Relaxed structures from a DFT study of Sc on Si's site in Si (Fd-3m)

They can include metastable forms and reference structures, such as a clean host or a free molecule. Learned potentials proposed many of the starting structures, and made any amorphous part.

A periodic cell (ScSi255, charge -1), relaxed in r2SCAN:
256
Lattice="-10.8885 10.8885 10.8885 10.8885 -10.8885 10.8885 10.8885 10.8885 -10.8885" pbc="T T T"
Si 9.529 9.527 -9.527
Si 10.89 8.167 -8.165
Si 8.166 10.888 -8.167
Si 9.529 6.806 -6.805
Si 14.933 6.816 -6.767
Si 5.443 5.446 -5.445
Si 10.888 5.444 -5.442
Si 8.166 8.165 -5.445
Si 13.578 8.159 -5.411
Si 8.166 13.609 -5.444
Si 5.443 16.332 -5.442
Si 4.084 4.084 -4.081
Si 9.526 4.085 -4.085
Si 14.974 4.086 -4.085
Si 6.805 6.805 -4.083
Si 12.224 6.807 -4.058
Si 4.083 9.526 -4.085
Si 9.525 9.527 -4.081
Si 6.803 12.225 -4.108
Si 4.081 14.97 -4.082
Si 5.451 13.578 -2.754
Si 5.444 2.722 -2.724
Si 10.888 2.723 -2.722
Si 16.332 2.72 -2.722
Si 2.738 5.445 -2.706
Si 8.164 5.444 -2.721
Si 13.608 5.444 -2.722
Si 5.445 8.167 -2.721
Si 10.872 8.166 -2.706
Si 2.721 10.888 -2.722
Si 8.166 10.888 -2.724
Si 4.085 1.359 -1.358
Si 9.529 1.361 -1.363
Si 14.973 1.363 -1.36
Si 20.415 1.359 -1.359
Si 1.362 4.084 -1.359
Si 6.805 4.081 -1.361
Si 12.251 4.085 -1.36
Si 4.093 6.806 -1.351
Si 9.517 6.805 -1.351
Si 1.359 9.526 -1.36
Si 6.804 9.529 -1.361
Si 12.247 9.527 -1.359
Si 4.081 12.25 -1.363
Si 6.794 14.933 -1.399
Si 1.361 14.97 -1.363
Si 4.044 17.683 -1.399
Si 5.305 16.195 -0.138
Si -0.001 0.002 0
Si 5.445 -0.004 0.002
Si 10.92 0.032 0.008
Si 16.332 -0.001 0.002
Si 2.72 2.722 0
Si 8.167 2.72 -0.001
Si 13.626 2.738 0.001
Si -0.001 5.446 0
Si 5.448 5.442 0.005
Si 10.887 5.444 0.002
Si 2.722 8.167 0.002
Si 8.161 8.168 0.005
Si 5.443 10.891 -0.001
Si 2.689 13.578 0.008
Si 0.001 16.332 -0.001
Si 14.969 -1.361 1.361
Si 4.044 -1.323 1.372
Si 9.565 -1.323 1.35
Si 1.336 1.386 1.363
Si 6.805 1.36 1.361
Si 12.274 1.386 1.36
Si 17.693 1.361 1.361
Si 4.083 4.081 1.362
Si 9.527 4.081 1.361
Si 14.981 4.093 1.362
Si 1.36 6.805 1.361
Si 6.805 6.805 1.361
Si 12.249 6.805 1.361
Si 4.083 9.529 1.361
Si 9.527 9.529 1.362
Si 1.336 12.225 1.36
Si 6.805 12.251 1.361
Si 4.044 14.933 1.351
Si -1.36 14.972 1.361
Si 1.362 17.694 1.361
Si 2.689 0.032 2.715
Si 8.164 -0.004 2.721
Si 13.61 0.002 2.722
Si -0.017 2.738 2.722
Si 5.443 2.72 2.723
Si 10.89 2.722 2.722
Si 16.333 2.723 2.723
Si 2.722 5.444 2.721
Si 8.161 5.442 2.718
Si 13.611 5.446 2.723
Si -0.001 8.165 2.723
Si 5.448 8.168 2.718
Si 10.887 8.167 2.721
Si -2.724 10.888 2.723
Si 2.72 10.888 2.722
Si 8.167 10.891 2.723
Si -0.001 13.609 2.722
Si 5.445 13.614 2.721
Si 2.725 16.334 2.721
Si 5.306 -2.584 2.86
Si 9.565 -4.094 4.122
Si 14.969 -4.083 4.083
Si 1.361 -1.359 4.085
Si 12.247 -1.364 4.081
Si 17.694 -1.371 4.073
Si 6.794 -1.323 4.122
Si -1.363 1.363 4.083
Si 4.081 1.36 4.085
Si 9.524 1.359 4.081
Si 14.971 1.359 4.082
Si -4.084 4.083 4.085
Si 1.359 4.085 4.083
Si 6.804 4.081 4.083
Si 12.247 4.084 4.082
Si -1.362 6.806 4.085
Si 4.093 6.805 4.073
Si 9.517 6.806 4.073
Si -4.083 9.527 4.085
Si 1.362 9.527 4.082
Si 6.805 9.529 4.083
Si -1.362 12.251 4.082
Si 4.085 12.251 4.081
Si 6.815 14.933 4.122
Si 1.362 14.975 4.081
Si 5.445 -5.442 5.441
Si 8.164 -2.724 5.441
Si 13.61 -2.722 5.446
Si -0.001 0 5.445
Si 10.886 -0.002 5.442
Si 16.332 -0.016 5.428
Si 2.721 2.723 5.445
Si 8.166 2.722 5.446
Si 13.61 2.722 5.444
Si 0.001 5.444 5.444
Si 5.445 5.444 5.444
Si 10.872 5.445 5.428
Si -2.722 8.167 5.446
Si 2.738 8.166 5.428
Si 8.164 8.167 5.444
Si 13.608 8.166 5.444
Si -5.445 10.89 5.444
Si 0 10.889 5.444
Si 5.444 10.888 5.446
Si -2.723 13.627 5.428
Si 2.724 13.613 5.442
Si 10.92 -5.436 5.477
Si 5.451 0.032 5.477
Si 8.158 13.578 5.477
Si 9.529 -6.807 6.805
Si 6.805 -4.083 6.804
Si 12.274 -4.084 6.83
Si 4.081 -1.359 6.805
Si 9.524 -1.364 6.804
Si 1.359 1.363 6.807
Si 6.803 1.386 6.83
Si 12.247 1.359 6.804
Si -1.365 4.086 6.807
Si 4.083 4.085 6.807
Si 9.525 4.084 6.804
Si -4.084 6.805 6.807
Si 1.385 6.807 6.781
Si 6.805 6.805 6.806
Si 12.224 6.804 6.781
Si -6.803 9.525 6.807
Si -1.36 9.529 6.806
Si 4.084 9.527 6.804
Si 9.526 9.526 6.807
Si 6.806 12.225 6.831
Si -4.083 12.274 6.781
Si 1.362 12.251 6.804
Si 13.578 5.452 8.134
Si 0.032 8.159 8.134
Si -2.73 10.921 8.134
Si 10.888 -8.166 8.167
Si 8.167 -5.445 8.165
Si 5.443 -2.721 8.165
Si 10.89 -2.722 8.167
Si 2.721 0 8.167
Si 8.166 0.002 8.167
Si -0.003 2.724 8.169
Si 5.444 2.738 8.183
Si 10.887 2.722 8.166
Si -2.724 5.446 8.17
Si 2.722 5.444 8.165
Si 8.166 5.446 8.167
Si -5.443 8.165 8.17
Si 5.443 8.165 8.167
Si 10.888 8.166 8.165
Si -8.165 10.887 8.169
Si 2.722 10.889 8.166
Si 8.165 10.872 8.183
Si 6.805 -6.805 9.526
Si 4.083 -4.083 9.526
Si 9.527 -4.083 9.526
Si 6.804 -1.361 9.526
Si -1.365 1.363 9.531
Si 4.083 1.363 9.529
Si 9.525 1.359 9.528
Si 1.359 4.086 9.531
Si 6.805 4.093 9.538
Si -1.323 6.816 9.489
Si 4.081 6.806 9.528
Si 9.529 6.805 9.528
Si -9.526 9.525 9.531
Si 1.36 9.529 9.526
Si 6.804 9.517 9.538
Si -4.073 9.566 9.489
Si -2.585 8.304 10.751
Si 8.165 -8.165 10.888
Si 5.448 -5.44 10.887
Si 2.722 -2.723 10.888
Si 8.161 -2.727 10.887
Si 0.001 0 10.889
Si 5.445 -0.001 10.888
Si 10.872 -0.016 10.889
Si -2.724 2.726 10.89
Si 2.722 2.72 10.889
Si 8.166 2.723 10.89
Si -0.004 5.446 10.89
Si 5.442 5.449 10.893
Si -8.163 8.165 10.89
Si 2.72 8.167 10.888
Si 8.168 8.162 10.893
Si 9.517 -6.795 12.249
Si 6.805 -4.083 12.25
Si 4.093 -1.371 12.249
Si 6.805 1.361 12.25
Sc -4.084 6.805 12.25
Si 1.359 6.805 12.25
Si 6.805 6.805 12.25
Si 9.517 -1.371 12.25
Si 1.385 1.336 12.251
Si -1.323 4.045 12.261
Si 4.081 4.083 12.25
Si 8.161 -5.44 13.613
Si 5.448 -2.727 13.613
Si 2.738 -0.016 13.611
Si 0.032 2.69 13.603
Si 5.443 2.723 13.61
Si 2.72 5.443 13.612
Si 8.168 5.449 13.606
Si -0.004 8.165 13.609
Si 5.442 8.162 13.606
Si -2.585 5.306 13.749
Si 4.083 -4.083 14.974
Si 1.362 -1.363 14.972
Si -1.36 1.362 14.974
Si 4.084 1.36 14.972
Si 1.36 4.081 14.974
Si 6.804 4.093 14.962
Si 0 -0.001 16.333
Si 2.722 2.722 16.333
Si 1.362 1.359 17.696
